Relaxed structures: F-43m AlSb(100) on I4/mcm SrS2(001)

2 cells of AlSb(100) on 1 of SrS2(001), with [001] along [010]; the film is strained by −1.0% and −1.0% in the plane and +1.2% along its normal. The learned potential PET-MAD placed the film on the substrate, for up to three pairs of terminations. DFT then relaxed up to 6 Å on each side of the interface, with the rest of the substrate held and the rest of the film rigid, and the same atoms of each slab alone.

The interface (16 Al, 20 S, 16 Sb and 10 Sr atoms), relaxed in r2SCAN+rVV10:
62
Lattice="6.1029 0 0 0 6.1029 0 0 0 57.6" pbc="T T F"
S 2.316 0.745 6.62
S 3.786 5.364 6.62
Sr 3.056 3.053 8.244
Sr 0.003 6.098 8.235
S 0.743 2.308 10.09
S 5.358 3.8 10.097
S 3.799 0.743 10.196
S 2.304 5.358 10.196
Sr 0 0 12.064
Sr 3.051 3.051 12.064
S 2.308 0.743 13.973
S 5.359 2.308 13.973
S 0.743 3.795 13.973
S 3.795 5.359 13.973
Sr 0 0 15.882
Sr 3.051 3.051 15.882
S 3.795 0.743 17.791
S 0.743 2.308 17.791
S 5.359 3.795 17.791
S 2.308 5.359 17.791
Sr 0 0 19.7
Sr 3.051 3.051 19.7
S 2.311 0.753 21.639
S 5.364 2.312 21.572
S 0.754 3.803 21.576
S 3.804 5.361 21.639
Sr 0.007 0.015 23.534
Sr 3.069 3.057 23.536
Sb 0.031 3.081 25.201
S 4.15 1.096 25.413
S 2.016 5.068 25.376
Al 4.894 1.843 27.332
Al 1.298 4.35 27.315
Sb 0.057 0.05 28.825
Sb 3.1 3.109 28.825
Al 1.604 1.555 30.388
Al 4.606 4.656 30.388
Sb 3.104 0.053 31.937
Sb 0.052 3.104 31.937
Al 4.629 1.579 33.497
Al 1.578 4.63 33.497
Sb 0.052 0.053 35.056
Sb 3.104 3.104 35.056
Al 1.578 1.579 36.616
Al 4.629 4.63 36.616
Sb 3.104 0.053 38.175
Sb 0.052 3.104 38.175
Al 4.629 1.579 39.735
Al 1.578 4.63 39.735
Sb 0.052 0.053 41.294
Sb 3.104 3.104 41.294
Al 1.578 1.579 42.854
Al 4.629 4.63 42.854
Sb 3.104 0.053 44.413
Sb 0.052 3.104 44.413
Al 4.64 1.596 45.959
Al 1.557 4.618 45.972
Sb 0.056 0.075 47.537
Sb 3.12 3.115 47.536
Al 2.021 1.162 48.961
Al 4.204 5.082 48.959
Sb 3.008 6.067 50.975

The strained slab of F-43m AlSb(100) alone (16 Al and 16 Sb atoms), relaxed in r2SCAN+rVV10:
32
Lattice="6.1029 0 0 0 6.1029 0 0 0 40.32" pbc="T T F"
Sb 6.045 3.235 7.36
Al 5.09 2.017 9.358
Al 1.16 4.191 9.357
Sb 0.088 0.064 10.795
Sb 3.115 3.094 10.795
Al 1.601 1.58 12.383
Al 4.629 4.654 12.361
Sb 3.117 0.066 13.923
Sb 0.066 3.117 13.923
Al 4.643 1.591 15.482
Al 1.591 4.643 15.482
Sb 0.066 0.066 17.042
Sb 3.117 3.117 17.042
Al 1.591 1.591 18.601
Al 4.643 4.643 18.601
Sb 3.117 0.066 20.161
Sb 0.066 3.117 20.161
Al 4.643 1.591 21.72
Al 1.591 4.643 21.72
Sb 0.066 0.066 23.28
Sb 3.117 3.117 23.28
Al 1.591 1.591 24.839
Al 4.643 4.643 24.839
Sb 3.117 0.066 26.399
Sb 0.066 3.117 26.399
Al 4.653 1.609 27.944
Al 1.571 4.63 27.958
Sb 0.069 0.088 29.522
Sb 3.134 3.128 29.522
Al 2.035 1.175 30.946
Al 4.218 5.094 30.944
Sb 3.021 6.079 32.961

The interface (16 Al, 20 S, 16 Sb and 10 Sr atoms), relaxed in r2SCAN+rVV10:
62
Lattice="6.1029 0 0 0 6.1029 0 0 0 56" pbc="T T F"
S 2.316 0.745 6.645
S 3.786 5.364 6.644
Sr 3.056 3.053 8.268
Sr 0.003 6.098 8.26
S 0.743 2.308 10.115
S 5.358 3.8 10.122
S 3.799 0.743 10.22
S 2.304 5.358 10.22
Sr 0 0 12.089
Sr 3.051 3.051 12.089
S 2.308 0.743 13.998
S 5.359 2.308 13.998
S 0.743 3.795 13.998
S 3.795 5.359 13.998
Sr 0 0 15.906
Sr 3.051 3.051 15.906
S 3.795 0.743 17.815
S 0.743 2.308 17.815
S 5.359 3.795 17.815
S 2.308 5.359 17.815
Sr 0 0 19.724
Sr 3.051 3.051 19.724
S 2.317 0.759 21.52
S 3.784 5.338 21.505
S 0.777 3.774 21.715
S 5.334 2.322 21.767
Sr 6.081 6.034 23.538
Sr 3.051 3.089 23.754
S 2.968 6.058 24.602
S 5.827 3.595 25.276
Al 3.649 0.324 26.601
Sb 5.598 4.812 27.416
Sb 2.345 2.304 27.538
Al 1.272 0.304 28.916
Al 4.199 3.224 29.129
Sb 5.777 1.688 30.576
Sb 2.693 4.856 30.583
Al 4.208 0.249 32.135
Al 1.157 3.3 32.135
Sb 2.683 1.775 33.695
Sb 5.734 4.826 33.695
Al 1.157 0.249 35.254
Al 4.208 3.3 35.254
Sb 5.734 1.775 36.814
Sb 2.683 4.826 36.814
Al 4.208 0.249 38.373
Al 1.157 3.3 38.373
Sb 2.683 1.775 39.933
Sb 5.734 4.826 39.933
Al 1.157 0.249 41.492
Al 4.208 3.3 41.492
Sb 5.734 1.775 43.052
Sb 2.683 4.826 43.052
Al 4.208 0.249 44.611
Al 1.157 3.3 44.611
Sb 2.66 1.806 46.165
Sb 5.764 4.801 46.176
Al 1.151 0.273 47.779
Al 4.194 3.306 47.783
Al 1.128 3.343 48.6
Sb 5.53 1.59 49.384
Sb 2.878 5.045 49.376

The strained slab of F-43m AlSb(100) alone (16 Al and 16 Sb atoms), relaxed in r2SCAN+rVV10:
32
Lattice="6.1029 0 0 0 6.1029 0 0 0 35.84" pbc="T T F"
Sb 2.452 2 6.882
Sb 5.957 4.597 6.881
Al 4.2 0.242 7.285
Al 1.151 0.248 8.528
Al 4.206 3.298 8.529
Sb 5.723 1.766 10.127
Sb 2.69 4.835 10.124
Al 4.208 0.248 11.679
Al 1.156 3.299 11.679
Sb 2.682 1.774 13.238
Sb 5.734 4.825 13.238
Al 1.156 0.248 14.798
Al 4.208 3.299 14.798
Sb 5.734 1.774 16.357
Sb 2.682 4.825 16.357
Al 4.208 0.248 17.917
Al 1.156 3.299 17.917
Sb 2.682 1.774 19.476
Sb 5.734 4.825 19.476
Al 1.156 0.248 21.036
Al 4.208 3.299 21.036
Sb 5.734 1.774 22.595
Sb 2.682 4.825 22.595
Al 4.208 0.248 24.155
Al 1.156 3.299 24.155
Sb 2.66 1.805 25.709
Sb 5.763 4.8 25.72
Al 1.151 0.272 27.323
Al 4.194 3.305 27.327
Al 1.127 3.342 28.143
Sb 5.529 1.589 28.927
Sb 2.878 5.044 28.919
